Relaxed point defects in GaAl7O12 (R-3)

Each is one defect in a periodic cell, named by the atoms that it adds and removes. Nearby atoms may have rearranged, and its site needn't be the most stable one. Unless it was free, the lattice is the bulk crystal's, which may come from another functional.

N in place of one O atom (Al28Ga4NO47, charge +1, atomic moments summing to 1.5 μB), loosely relaxed in r2SCAN:
80
Lattice="-4.7878 -8.2928 0 -9.5756 0 0 0 -5.5285 -8.7039" pbc="T T T"
Al -11.927 -12.432 -8.467
Al -7.192 -12.413 -8.462
Al -9.573 -8.323 -8.472
Al -4.777 -8.276 -8.467
O -8.843 -12.351 -7.634
O -13.59 -12.262 -7.647
O -6.238 -11.054 -7.593
O -11.051 -11.025 -7.642
O -8.801 -9.779 -7.641
O -4.024 -9.751 -7.634
O -11.21 -8.15 -7.586
O -6.424 -8.176 -7.611
O -8.592 -6.982 -7.645
O -3.849 -6.907 -7.604
O -6.455 -5.636 -7.585
O -1.696 -5.607 -7.595
Ga -9.516 -5.556 -6.896
Al -7.168 -9.66 -6.773
Al -11.942 -9.642 -6.774
Al -4.787 -5.535 -6.769
Al -4.709 -10.931 -6.357
Al -7.157 -6.923 -6.281
Al -2.408 -6.904 -6.263
Ga -9.572 -11.058 -6.224
O -12.675 -10.927 -5.465
O -7.85 -10.949 -5.397
O -10.522 -9.613 -5.413
O -5.703 -9.649 -5.446
O -7.917 -8.403 -5.45
O -3.129 -8.396 -5.433
O -10.334 -6.75 -5.389
O -5.524 -6.805 -5.428
O -8.142 -5.526 -5.409
O -3.335 -5.524 -5.436
O -5.556 -4.309 -5.405
N -0.775 -4.077 -5.404
Al -9.561 -8.283 -4.573
Al -4.78 -8.285 -4.572
Al -7.214 -4.133 -4.586
Al -2.486 -4.185 -4.493
Al -7.156 -9.665 -4.11
Al -11.98 -9.649 -4.112
Al -4.829 -5.558 -4.103
Al -9.576 -5.606 -4.025
O -13.639 -9.592 -3.296
O -8.811 -9.516 -3.281
O -6.272 -8.273 -3.286
O -4.031 -7.013 -3.285
O -8.706 -4.153 -3.31
O -6.523 -2.882 -3.28
O -11.033 -8.292 -3.243
O -8.834 -7.044 -3.237
O -11.234 -5.419 -3.236
O -6.476 -5.412 -3.244
O -3.863 -4.211 -3.248
O -1.668 -2.882 -3.243
Ga -4.797 -2.755 -2.467
Al -11.966 -6.915 -2.409
Al -7.183 -6.915 -2.405
Al -9.574 -2.77 -2.417
Al -9.569 -8.284 -1.904
Ga -4.782 -8.297 -1.873
Al -7.179 -4.157 -1.913
Al -2.377 -4.156 -1.882
O -12.638 -8.182 -1.057
O -7.898 -8.183 -1.081
O -10.49 -6.901 -1.078
O -5.743 -6.863 -1.058
O -7.926 -5.638 -1.087
O -3.124 -5.649 -1.095
O -10.295 -4.044 -1.079
O -8.107 -2.767 -1.113
O -0.754 -1.545 -1.053
O -5.546 -4.04 -1.048
O -3.292 -2.78 -1.049
O -5.505 -1.467 -1.049
Al -4.771 -5.51 -0.261
Al -9.567 -5.529 -0.223
Al -7.159 -1.405 -0.241
Al -2.406 -1.385 -0.224

N in place of one O atom (Al28Ga4NO47, charge +3), loosely relaxed in r2SCAN:
80
Lattice="-4.7878 -8.2928 0 -9.5756 0 0 0 -5.5285 -8.7039" pbc="T T T"
Al -4.762 -8.294 -8.471
Al -11.942 -12.456 -8.443
Al -7.192 -12.434 -8.446
Al -9.592 -8.359 -8.447
O -8.845 -12.364 -7.654
O -11.047 -11.036 -7.669
O -8.801 -9.805 -7.668
O -6.428 -8.181 -7.658
O -8.589 -7.025 -7.685
O -4.019 -9.764 -7.625
O -11.215 -8.171 -7.605
O -3.848 -6.926 -7.634
O -6.465 -5.651 -7.591
O -1.692 -5.626 -7.599
O -13.625 -12.279 -7.549
O -6.228 -11.085 -7.537
Ga -9.513 -5.627 -6.952
Al -11.933 -9.665 -6.785
Al -7.165 -9.652 -6.83
Al -4.789 -5.552 -6.796
Ga -9.551 -11.071 -6.251
Al -4.732 -10.854 -6.272
Al -7.158 -6.928 -6.297
Al -2.427 -6.933 -6.298
O -12.654 -10.92 -5.484
O -5.731 -9.525 -5.509
O -7.96 -8.397 -5.494
O -3.338 -5.549 -5.471
O -7.822 -10.983 -5.405
O -10.519 -9.645 -5.428
O -3.127 -8.403 -5.441
O -10.365 -6.757 -5.415
O -5.54 -6.785 -5.428
O -8.195 -5.536 -5.426
O -5.537 -4.316 -5.415
Al -7.194 -4.142 -4.684
Al -9.589 -8.33 -4.596
Al -4.77 -8.254 -4.586
N -0.607 -3.579 -4.579
Al -2.57 -4.256 -4.531
Al -7.174 -9.564 -4.234
Al -11.988 -9.666 -4.127
Al -9.659 -5.751 -4.066
Al -4.876 -5.567 -4.105
O -9.091 -4.032 -3.677
O -1.431 -2.861 -3.54
O -13.634 -9.58 -3.301
O -8.784 -9.539 -3.316
O -11.03 -8.321 -3.259
O -6.285 -8.264 -3.294
O -4.055 -7.002 -3.283
O -6.573 -5.378 -3.256
O -6.583 -2.939 -3.278
O -8.849 -7.067 -3.241
O -11.287 -5.448 -3.241
O -3.849 -4.216 -3.24
Ga -4.789 -2.744 -2.493
Al -11.983 -6.976 -2.401
Al -7.209 -6.926 -2.4
Al -9.521 -2.68 -2.319
Al -9.568 -8.298 -1.908
Ga -4.802 -8.261 -1.88
Al -2.428 -4.288 -1.804
Al -7.034 -4.181 -1.816
O -8.092 -2.826 -1.157
O -12.657 -8.212 -1.054
O -7.9 -8.186 -1.09
O -10.505 -6.921 -1.096
O -7.939 -5.618 -1.122
O -10.298 -4.044 -1.149
O -3.233 -2.797 -1.118
O -0.75 -1.552 -1.078
O -5.493 -1.498 -1.082
O -5.763 -6.848 -1.048
O -3.156 -5.725 -1.047
O -5.467 -4.065 -1.02
Al -7.147 -1.424 -0.258
Al -9.577 -5.556 -0.246
Al -4.774 -5.547 -0.18
Al -2.408 -1.392 -0.248

N in place of one O atom (Al28Ga4NO47, charge +2, atomic moments summing to 0.8 μB), loosely relaxed in r2SCAN:
80
Lattice="-4.7878 -8.2928 0 -9.5756 0 0 0 -5.5285 -8.7039" pbc="T T T"
Al -11.924 -12.446 -8.454
Al -9.579 -8.353 -8.47
Al -4.755 -8.283 -8.454
Al -7.178 -12.423 -8.441
O -11.034 -11.031 -7.661
O -8.787 -9.795 -7.656
O -8.577 -7.027 -7.678
O -8.833 -12.354 -7.648
O -13.596 -12.282 -7.592
O -4.016 -9.762 -7.617
O -11.207 -8.166 -7.598
O -6.417 -8.194 -7.627
O -3.842 -6.906 -7.602
O -6.448 -5.652 -7.592
O -1.677 -5.612 -7.581
O -6.217 -11.082 -7.546
Ga -9.49 -5.618 -6.933
Al -11.924 -9.654 -6.779
Al -7.155 -9.672 -6.771
Al -4.776 -5.535 -6.778
Al -4.699 -10.905 -6.309
Al -7.14 -6.948 -6.291
Al -2.42 -6.915 -6.269
Ga -9.543 -11.067 -6.239
O -12.622 -10.91 -5.496
O -7.921 -8.417 -5.455
O -7.824 -10.967 -5.399
O -10.51 -9.641 -5.417
O -5.706 -9.619 -5.44
O -3.127 -8.396 -5.429
O -10.341 -6.799 -5.42
O -5.516 -6.795 -5.425
O -8.144 -5.572 -5.439
O -3.3 -5.51 -5.436
O -5.535 -4.318 -5.422
N -0.476 -3.915 -4.964
Al -7.188 -4.147 -4.683
Al -9.565 -8.338 -4.589
Al -4.78 -8.274 -4.572
Al -2.482 -4.172 -4.468
Al -11.996 -9.66 -4.119
Al -7.167 -9.646 -4.117
Al -9.681 -5.763 -4.082
Al -4.838 -5.556 -4.109
O -9.124 -4.007 -3.819
O -13.659 -9.59 -3.3
O -8.827 -9.52 -3.287
O -6.286 -8.256 -3.28
O -4.054 -7.006 -3.275
O -6.571 -5.372 -3.256
O -6.596 -2.934 -3.276
O -11.045 -8.309 -3.247
O -8.85 -7.057 -3.235
O -11.269 -5.45 -3.235
O -3.888 -4.22 -3.239
O -1.741 -2.846 -3.202
Ga -4.799 -2.75 -2.476
Al -11.985 -6.937 -2.397
Al -7.206 -6.914 -2.4
Al -9.663 -2.688 -2.387
Al -9.577 -8.296 -1.901
Ga -4.799 -8.268 -1.872
Al -2.41 -4.171 -1.863
Al -7.056 -4.163 -1.815
O -8.125 -2.813 -1.182
O -12.653 -8.193 -1.052
O -7.9 -8.178 -1.077
O -10.498 -6.916 -1.084
O -3.127 -5.669 -1.07
O -7.939 -5.611 -1.123
O -10.286 -4.051 -1.129
O -5.514 -1.49 -1.066
O -5.755 -6.838 -1.049
O -5.49 -4.053 -1.013
O -3.294 -2.78 -1.036
O -0.752 -1.531 -1.041
Al -7.162 -1.42 -0.256
Al -9.572 -5.544 -0.238
Al -4.752 -5.528 -0.209
Al -2.409 -1.384 -0.222

N in place of one O atom (Al56Ga8NO95, charge -1), relaxed in r2SCAN:
160
Lattice="0 11.057 4.352 9.5756 -5.5285 4.352 9.5756 5.5285 -4.352" pbc="T T T"
Ga 9.545 5.6 -2.424
Al 7.185 4.134 -1.927
Al 11.977 4.141 -1.925
Al 9.57 8.282 -1.89
O 3.87 1.396 -1.094
O 8.616 1.416 -1.056
O 13.443 1.392 -1.089
O 6.436 2.641 -1.091
O 11.239 2.636 -1.104
O 16.011 2.646 -1.095
O 4.055 4.244 -1.09
O 13.649 4.241 -1.095
O 6.233 5.512 -1.108
O 13.61 6.743 -1.059
N 8.88 6.796 -1.068
O 6.497 8.423 -1.061
O 11.274 8.418 -1.107
O 8.649 9.71 -1.094
O 11.228 10.95 -1.086
O 8.854 12.546 -1.089
O 8.799 4.182 -1.047
O 11.129 5.472 -1.028
Al 7.231 6.881 -0.28
Al 4.793 2.765 -0.236
Al 9.587 2.777 -0.229
Al 14.369 2.763 -0.234
Al 11.942 6.899 -0.232
Al 9.576 11.063 -0.235
Al 2.424 1.386 0.227
Al 7.169 1.395 0.234
Al 11.994 1.385 0.233
Al 16.752 1.394 0.241
Al 4.789 5.506 0.231
Al 14.358 5.505 0.232
Al 9.556 5.551 0.206
Al 7.21 9.67 0.233
Al 11.961 9.688 0.229
Al 9.569 13.82 0.249
O 17.413 -0.144 1.03
O 0.792 1.563 1.015
O 3.136 -0.111 1.096
O 7.853 -0.122 1.063
O 12.702 -0.111 1.104
O 5.514 1.459 1.056
O 10.34 1.543 1.066
O 15.09 1.462 1.055
O 8.107 2.74 1.123
O 3.309 2.787 1.052
O 12.875 2.787 1.056
O 17.681 2.779 1.072
O 5.554 4.035 1.057
O 10.295 4.043 1.094
O 15.13 4.041 1.053
O 3.135 5.642 1.105
O 7.918 5.624 1.127
O 12.727 5.641 1.12
O 5.751 6.859 1.054
O 10.529 6.892 1.121
O 15.329 6.857 1.061
O 7.906 8.194 1.128
O 12.654 8.18 1.065
O 5.549 9.843 1.063
O 10.303 9.755 1.054
O 8.089 11.078 1.058
O 12.897 11.053 1.104
O 10.339 12.34 1.058
O 7.913 13.92 1.098
O 10.525 15.182 1.074
Al 4.792 -0.018 1.93
Ga 9.575 -0.003 1.88
Al 14.372 -0.023 1.927
Al 2.38 4.149 1.925
Al 7.195 4.147 1.932
Al 16.776 4.149 1.927
Al 11.95 4.156 1.921
Ga 4.797 8.288 1.872
Al 9.581 8.267 1.918
Ga 14.368 8.29 1.877
Al 7.169 12.439 1.931
Al 11.981 12.449 1.927
Al 7.176 -1.396 2.426
Al 11.982 -1.386 2.421
Al 9.576 2.783 2.426
Al 2.385 6.905 2.425
Al 7.201 6.894 2.405
Al 11.958 6.899 2.427
Al 16.774 6.904 2.427
Al 4.785 11.067 2.425
Al 14.36 11.07 2.422
Ga 4.786 2.763 2.476
Ga 14.364 2.764 2.474
Ga 9.577 11.05 2.473
O 11.24 -2.872 3.232
O 6.264 0.002 3.246
O 11.244 2.871 3.249
O 16.017 5.421 3.246
O 6.45 11.157 3.248
O 16.022 11.165 3.238
O 8.615 -4.095 3.284
O 8.82 -1.277 3.292
O 11.067 -0.02 3.296
O 13.601 1.214 3.286
O 8.857 1.3 3.299
O 6.508 2.877 3.294
O 3.838 4.206 3.288
O 8.654 4.151 3.277
O 13.402 4.195 3.293
O 6.442 5.411 3.255
O 11.226 5.41 3.271
O 4.025 7.016 3.296
O 8.853 7.011 3.266
O 13.601 7.015 3.298
O 1.469 8.3 3.253
O 6.275 8.262 3.295
O 11.047 8.3 3.252
O 15.851 8.269 3.293
O 8.819 9.505 3.294
O 18.392 9.507 3.284
O 4.062 9.59 3.297
O 13.639 9.592 3.294
O 1.73 11.172 3.275
O 11.3 11.169 3.287
Al 9.593 -2.745 4.131
Al 7.2 1.363 4.118
Al 11.951 1.377 4.122
Al 9.576 5.527 4.119
Al 14.374 5.548 4.116
Al 4.801 5.553 4.119
Al 2.402 9.666 4.126
Al 7.161 9.663 4.116
Al 11.986 9.657 4.118
Al 16.733 9.671 4.116
Al 9.578 0 4.589
Al 7.205 4.151 4.588
Al 11.956 4.164 4.586
Al 4.788 8.294 4.582
Al 9.57 8.269 4.582
Al 14.363 8.287 4.584
O 10.305 -1.473 5.443
O 7.928 0.118 5.441
O 10.5 1.373 5.445
O 12.646 2.65 5.416
O 10.302 4.228 5.411
O 5.549 4.312 5.417
O 8.089 5.55 5.41
O 5.512 6.81 5.441
O 10.341 6.805 5.407
O 15.09 6.804 5.442
O 3.137 8.408 5.44
O 12.717 8.406 5.436
O 10.537 9.625 5.411
O 5.713 9.661 5.44
O 15.277 9.65 5.437
O 7.912 2.654 5.459
O 12.899 5.524 5.456
O 7.92 8.404 5.456
Al 9.578 2.752 6.285
Al 7.169 6.913 6.282
Al 11.982 6.922 6.276
Ga 9.578 5.531 6.834

N in place of one O atom (Al56Ga8NO95, atomic moments summing to 0.7 μB), relaxed in r2SCAN:
160
Lattice="0 11.057 4.352 9.5756 -5.5285 4.352 9.5756 5.5285 -4.352" pbc="T T T"
Ga 9.627 5.546 -2.462
Al 9.576 8.354 -1.968
Al 7.181 4.142 -1.918
Al 11.996 4.124 -1.927
O 3.868 1.396 -1.094
O 8.614 1.422 -1.062
O 13.443 1.389 -1.088
O 6.439 2.65 -1.089
O 11.236 2.636 -1.106
O 16.012 2.647 -1.09
O 4.065 4.248 -1.092
O 8.816 4.218 -1.051
O 13.646 4.242 -1.091
O 6.253 5.534 -1.094
O 11.091 5.474 -1.055
O 13.599 6.741 -1.065
N 8.84 6.858 -1.062
O 6.486 8.425 -1.054
O 11.241 8.405 -1.12
O 8.646 9.713 -1.099
O 11.222 10.942 -1.091
O 8.85 12.549 -1.088
Al 4.792 2.764 -0.235
Al 9.587 2.762 -0.233
Al 14.366 2.762 -0.233
Al 7.159 6.91 -0.198
Al 11.934 6.897 -0.246
Al 9.573 11.064 -0.236
Al 2.426 1.386 0.221
Al 7.166 1.395 0.234
Al 11.995 1.379 0.233
Al 16.75 1.403 0.238
Al 4.775 5.502 0.236
Al 9.541 5.479 0.231
Al 14.351 5.507 0.232
Al 7.2 9.687 0.23
Al 11.949 9.687 0.23
Al 9.57 13.804 0.237
O 0.777 1.558 1.026
O 3.303 2.788 1.05
O 3.128 -0.112 1.1
O 7.854 -0.12 1.062
O 12.705 -0.112 1.104
O 17.452 -0.098 1.091
O 5.511 1.461 1.055
O 10.338 1.538 1.062
O 15.092 1.467 1.059
O 8.106 2.749 1.111
O 12.874 2.784 1.055
O 17.682 2.779 1.085
O 5.547 4.038 1.06
O 10.296 4.028 1.092
O 15.121 4.044 1.055
O 3.129 5.644 1.105
O 7.91 5.629 1.12
O 12.699 5.642 1.106
O 5.734 6.857 1.075
O 10.465 6.889 1.054
O 15.319 6.86 1.062
O 7.896 8.19 1.118
O 12.631 8.169 1.06
O 5.544 9.845 1.064
O 10.292 9.752 1.05
O 12.894 11.045 1.105
O 8.086 11.083 1.055
O 10.339 12.333 1.055
O 7.92 13.94 1.106
O 10.543 15.153 1.063
Al 4.791 -0.017 1.926
Ga 9.575 -0.007 1.874
Al 14.371 -0.012 1.929
Al 7.186 4.144 1.938
Al 11.951 4.148 1.924
Al 2.387 4.153 1.922
Al 16.759 4.162 1.928
Ga 4.784 8.298 1.882
Al 9.568 8.274 1.921
Ga 14.357 8.288 1.878
Al 7.168 12.447 1.927
Al 11.981 12.44 1.926
Al 7.169 -1.393 2.424
Al 11.987 -1.385 2.419
Al 9.57 2.774 2.428
Al 2.381 6.902 2.426
Al 7.191 6.893 2.442
Al 11.958 6.897 2.419
Al 16.769 6.91 2.427
Al 4.786 11.072 2.424
Al 14.364 11.067 2.429
Ga 4.783 2.758 2.474
Ga 14.355 2.767 2.474
Ga 9.574 11.051 2.471
O 11.239 -2.875 3.231
O 6.254 0.004 3.246
O 11.238 2.872 3.247
O 16.014 5.424 3.246
O 1.467 8.299 3.247
O 11.039 8.29 3.235
O 6.451 11.165 3.246
O 8.616 -4.097 3.284
O 8.814 -1.277 3.289
O 11.065 -0.022 3.292
O 13.602 1.216 3.29
O 8.85 1.297 3.296
O 6.503 2.876 3.293
O 3.825 4.193 3.29
O 8.649 4.15 3.271
O 13.395 4.2 3.287
O 6.436 5.408 3.26
O 11.215 5.415 3.255
O 4.021 7.013 3.299
O 8.848 7.01 3.264
O 13.597 7.016 3.293
O 6.273 8.265 3.301
O 15.852 8.274 3.299
O 8.814 9.505 3.288
O 18.393 9.515 3.294
O 4.064 9.591 3.296
O 13.639 9.59 3.296
O 1.727 11.171 3.28
O 11.296 11.165 3.286
O 16.033 11.165 3.256
Al 9.591 -2.746 4.097
Al 7.193 1.363 4.119
Al 11.946 1.378 4.117
Al 4.79 5.545 4.123
Al 9.571 5.525 4.118
Al 14.367 5.552 4.116
Al 2.409 9.658 4.117
Al 7.159 9.669 4.117
Al 11.983 9.652 4.113
Al 16.74 9.672 4.124
Al 9.573 0.005 4.581
Al 7.199 4.147 4.592
Al 11.953 4.163 4.584
Al 4.789 8.288 4.588
Al 9.566 8.268 4.582
Al 14.369 8.295 4.585
O 10.306 -1.475 5.43
O 7.924 0.118 5.439
O 10.497 1.37 5.44
O 12.642 2.649 5.415
O 10.299 4.228 5.407
O 5.544 4.308 5.421
O 8.086 5.549 5.41
O 5.512 6.804 5.446
O 10.34 6.804 5.404
O 15.088 6.811 5.441
O 3.142 8.402 5.443
O 12.719 8.407 5.434
O 10.537 9.62 5.407
O 5.711 9.66 5.44
O 15.295 9.668 5.443
O 7.91 2.655 5.46
O 12.896 5.524 5.452
O 7.919 8.404 5.456
Al 9.577 2.75 6.28
Al 7.169 6.914 6.281
Al 11.983 6.921 6.271
Ga 9.579 5.529 6.826

Mg in place of one Ga atom (Al28Ga3MgO48, charge +1), relaxed in r2SCAN:
80
Lattice="-4.7878 -8.2928 0 -9.5756 0 0 0 -5.5285 -8.7039" pbc="T T T"
Al -11.947 -12.42 -8.473
Al -7.21 -12.28 -8.455
Al -9.547 -8.297 -8.48
Al -4.787 -8.277 -8.477
O -13.585 -12.187 -7.686
O -11.064 -10.995 -7.666
O -6.243 -10.927 -7.678
O -8.821 -9.774 -7.661
O -8.534 -7.036 -7.676
O -8.859 -12.334 -7.64
O -4.014 -9.708 -7.65
O -6.389 -8.168 -7.606
O -11.203 -8.048 -7.589
O -3.757 -6.858 -7.617
O -6.446 -5.622 -7.591
O -1.636 -5.105 -7.041
Mg -9.346 -5.569 -6.854
Al -11.964 -9.631 -6.782
Al -7.186 -9.633 -6.788
Al -4.787 -5.536 -6.77
Al -4.763 -10.965 -6.436
Al -7.158 -6.932 -6.277
Ga -9.598 -11.067 -6.239
Al -2.383 -6.921 -6.156
O -1.078 -4.321 -5.835
O -12.746 -10.962 -5.479
O -5.708 -9.703 -5.455
O -7.892 -10.945 -5.419
O -10.559 -9.64 -5.425
O -7.914 -8.428 -5.449
O -3.142 -8.422 -5.429
O -5.522 -6.838 -5.438
O -8.089 -5.576 -5.357
O -3.39 -5.564 -5.4
O -5.569 -4.321 -5.413
O -10.313 -6.844 -5.338
Al -9.57 -8.332 -4.571
Al -4.801 -8.321 -4.581
Al -7.231 -4.157 -4.609
Al -2.507 -4.179 -4.568
Al -12.004 -9.675 -4.113
Al -7.163 -9.689 -4.137
Al -9.523 -5.691 -4.063
Al -4.836 -5.585 -4.11
O -13.654 -9.611 -3.294
O -8.806 -9.543 -3.268
O -6.278 -8.303 -3.284
O -4.037 -7.041 -3.283
O -11.208 -5.424 -3.318
O -8.718 -4.191 -3.34
O -3.855 -4.221 -3.284
O -6.538 -2.902 -3.307
O -1.655 -2.918 -3.312
O -11.037 -8.334 -3.229
O -8.814 -7.094 -3.196
O -6.456 -5.433 -3.223
Al -9.57 -2.809 -2.455
Ga -4.818 -2.786 -2.495
Al -11.954 -6.927 -2.433
Al -7.159 -6.935 -2.398
Al -2.371 -4.182 -1.959
Al -9.561 -8.292 -1.89
Ga -4.77 -8.303 -1.873
Al -7.185 -4.17 -1.94
O -3.11 -5.65 -1.152
O -8.109 -2.778 -1.151
O -12.633 -8.185 -1.061
O -10.489 -6.895 -1.094
O -7.944 -5.639 -1.102
O -10.312 -4.025 -1.105
O -5.542 -4.033 -1.089
O -3.307 -2.835 -1.097
O -7.847 -8.196 -1
O -5.751 -6.879 -1.027
O -5.486 -1.47 -1.036
O -0.775 -1.52 -1.028
Al -4.746 -5.495 -0.297
Al -2.459 -1.503 -0.322
Al -9.596 -5.509 -0.24
Al -7.161 -1.412 -0.236

Mg in place of one Ga atom (Al56Ga7MgO96, charge -1), relaxed in r2SCAN:
160
Lattice="0 11.057 4.352 9.5756 -5.5285 4.352 9.5756 5.5285 -4.352" pbc="T T T"
Mg 9.575 5.529 -2.481
Al 7.201 4.16 -1.93
Al 11.947 4.157 -1.93
Al 9.576 8.268 -1.929
O 3.864 1.397 -1.091
O 8.613 1.426 -1.056
O 13.44 1.392 -1.086
O 11.232 2.64 -1.1
O 16.009 2.649 -1.09
O 6.437 2.652 -1.088
O 4.06 4.249 -1.086
O 13.635 4.249 -1.088
O 6.246 5.538 -1.1
O 13.61 6.747 -1.056
O 6.503 8.413 -1.056
O 11.247 8.407 -1.1
O 8.653 9.684 -1.088
O 11.225 10.944 -1.086
O 8.852 12.54 -1.091
O 8.801 4.235 -1.024
O 11.082 5.505 -1.024
O 8.842 6.845 -1.024
Al 4.788 2.763 -0.236
Al 9.576 2.795 -0.233
Al 14.363 2.766 -0.236
Al 7.207 6.895 -0.233
Al 11.943 6.896 -0.233
Al 9.574 11.057 -0.236
Al 7.167 1.402 0.237
Al 11.986 1.388 0.233
Al 4.784 5.51 0.233
Al 9.575 5.528 0.19
Al 14.353 5.506 0.237
Al 7.205 9.677 0.237
Al 11.955 9.687 0.232
Al 2.396 1.392 0.251
Al 16.746 1.38 0.251
Al 9.582 13.813 0.251
O 17.378 -0.134 1.046
O 0.769 1.602 1.046
O 10.577 15.117 1.046
O 3.13 -0.103 1.105
O 7.856 -0.116 1.066
O 12.697 -0.109 1.106
O 5.513 1.463 1.059
O 10.334 1.546 1.068
O 15.076 1.468 1.058
O 8.104 2.748 1.123
O 3.308 2.795 1.058
O 12.872 2.789 1.056
O 17.675 2.763 1.105
O 5.554 4.043 1.056
O 10.297 4.042 1.101
O 15.127 4.043 1.059
O 3.132 5.644 1.105
O 7.926 5.647 1.101
O 12.718 5.644 1.123
O 5.746 6.862 1.068
O 10.501 6.897 1.101
O 15.323 6.861 1.066
O 7.904 8.193 1.124
O 12.645 8.178 1.068
O 5.546 9.84 1.066
O 10.299 9.754 1.056
O 8.085 11.079 1.059
O 12.897 11.05 1.105
O 10.341 12.323 1.058
O 7.92 13.926 1.105
Al 4.784 -0.018 1.929
Ga 9.574 0.001 1.881
Al 14.37 -0.02 1.927
Al 2.373 4.15 1.927
Al 7.197 4.158 1.926
Al 11.952 4.154 1.926
Al 16.775 4.152 1.929
Ga 4.788 8.293 1.881
Al 9.577 8.274 1.926
Ga 14.363 8.292 1.881
Al 7.167 12.451 1.929
Al 11.983 12.455 1.927
Al 7.169 -1.395 2.43
Al 11.984 -1.385 2.425
Al 9.572 2.78 2.425
Al 2.383 6.899 2.424
Al 7.196 6.906 2.425
Al 11.957 6.9 2.425
Al 16.773 6.907 2.43
Al 4.782 11.073 2.43
Al 14.357 11.072 2.424
Ga 4.787 2.766 2.475
Ga 14.362 2.764 2.474
Ga 9.576 11.056 2.474
O 11.236 -2.869 3.233
O 11.238 2.874 3.249
O 6.445 5.416 3.25
O 1.473 8.289 3.233
O 11.043 8.296 3.25
O 16.017 11.165 3.233
O 8.61 -4.093 3.285
O 8.812 -1.276 3.298
O 6.256 0.004 3.251
O 11.065 -0.019 3.294
O 13.6 1.218 3.29
O 8.849 1.3 3.301
O 6.507 2.879 3.294
O 3.83 4.199 3.29
O 8.653 4.159 3.269
O 13.404 4.196 3.294
O 11.222 5.415 3.269
O 16.02 5.416 3.251
O 4.026 7.012 3.294
O 8.85 7.012 3.269
O 13.6 7.014 3.301
O 6.276 8.272 3.301
O 15.85 8.27 3.298
O 8.815 9.51 3.295
O 18.391 9.504 3.285
O 4.063 9.592 3.298
O 13.635 9.592 3.294
O 1.724 11.175 3.285
O 6.45 11.166 3.251
O 11.296 11.169 3.29
Al 9.593 -2.747 4.135
Al 7.194 1.366 4.123
Al 11.947 1.38 4.118
Al 4.796 5.549 4.118
Al 9.575 5.529 4.127
Al 14.371 5.548 4.123
Al 2.399 9.651 4.134
Al 7.161 9.673 4.123
Al 11.982 9.658 4.118
Al 16.733 9.683 4.134
Al 9.575 0.002 4.588
Al 7.203 4.15 4.587
Al 11.954 4.164 4.587
Al 4.789 8.292 4.588
Al 9.567 8.271 4.587
Al 14.362 8.291 4.588
O 10.297 -1.457 5.447
O 7.926 0.117 5.442
O 10.499 1.373 5.438
O 12.645 2.649 5.413
O 10.301 4.228 5.41
O 5.546 4.31 5.413
O 8.086 5.55 5.41
O 5.515 6.806 5.438
O 10.338 6.808 5.41
O 15.087 6.807 5.442
O 3.164 8.397 5.447
O 12.712 8.406 5.438
O 10.534 9.627 5.413
O 15.264 9.647 5.447
O 5.712 9.662 5.442
O 7.911 2.656 5.46
O 12.895 5.523 5.46
O 7.919 8.407 5.46
Al 9.58 2.751 6.286
Al 7.168 6.914 6.286
Al 11.978 6.921 6.286
Ga 9.575 5.529 6.843

Zn in place of one Ga atom (Al28Ga3O48Zn, charge -1), loosely relaxed in r2SCAN:
80
Lattice="-4.7878 -8.2928 0 -9.5756 0 0 0 -5.5285 -8.7039" pbc="T T T"
Al -11.953 -12.431 -8.467
Al -7.197 -12.432 -8.466
Al -9.574 -8.315 -8.466
Al -4.787 -8.295 -8.47
O -8.862 -12.359 -7.651
O -13.571 -12.193 -7.665
O -11.058 -11.027 -7.651
O -8.804 -9.791 -7.653
O -8.56 -7.033 -7.664
O -1.808 -5.658 -7.665
O -6.259 -11.064 -7.602
O -4.06 -9.755 -7.62
O -11.228 -8.184 -7.603
O -6.416 -8.193 -7.618
O -3.884 -6.934 -7.619
O -6.451 -5.634 -7.603
Zn -9.575 -5.532 -6.949
Al -11.991 -9.664 -6.78
Al -7.159 -9.664 -6.778
Al -4.788 -5.556 -6.78
Al -4.786 -11.087 -6.284
Al -7.203 -6.902 -6.284
Al -2.37 -6.9 -6.284
Ga -9.575 -11.059 -6.231
O -12.693 -10.945 -5.455
O -7.917 -8.417 -5.456
O -3.327 -5.525 -5.457
O -7.858 -10.945 -5.414
O -5.706 -9.671 -5.444
O -10.535 -9.631 -5.415
O -3.136 -8.406 -5.445
O -10.364 -6.838 -5.364
O -5.518 -6.812 -5.443
O -8.051 -5.562 -5.367
O -5.544 -4.313 -5.415
O -0.736 -4.198 -5.367
Al -9.573 -8.27 -4.588
Al -4.787 -8.296 -4.599
Al -7.205 -4.16 -4.589
Al -2.372 -4.165 -4.587
Al -9.575 -5.531 -4.197
Al -11.983 -9.661 -4.123
Al -7.16 -9.672 -4.125
Al -4.793 -5.552 -4.124
O -13.639 -9.593 -3.299
O -8.818 -9.514 -3.296
O -6.274 -8.272 -3.299
O -8.856 -7.016 -3.265
O -4.023 -7.018 -3.3
O -11.222 -5.41 -3.264
O -8.647 -4.164 -3.264
O -3.827 -4.193 -3.295
O -6.504 -2.884 -3.296
O -11.051 -8.312 -3.229
O -6.428 -5.417 -3.232
O -1.671 -2.86 -3.231
Ga -4.788 -2.766 -2.478
Al -11.955 -6.895 -2.429
Al -7.204 -6.908 -2.431
Al -9.568 -2.788 -2.43
Al -9.584 -8.279 -1.936
Ga -4.787 -8.295 -1.874
Al -7.191 -4.167 -1.936
Al -2.372 -4.149 -1.936
O -12.644 -8.179 -1.062
O -7.922 -8.188 -1.127
O -10.5 -6.899 -1.091
O -5.749 -6.866 -1.063
O -7.929 -5.651 -1.091
O -3.127 -5.634 -1.127
O -10.296 -4.047 -1.09
O -5.548 -4.046 -1.061
O -8.101 -2.772 -1.127
O -3.3 -2.787 -1.062
O -0.757 -1.551 -1.062
O -5.514 -1.47 -1.061
Al -9.576 -5.532 -0.236
Al -4.77 -5.507 -0.231
Al -7.17 -1.413 -0.23
Al -2.424 -1.381 -0.231
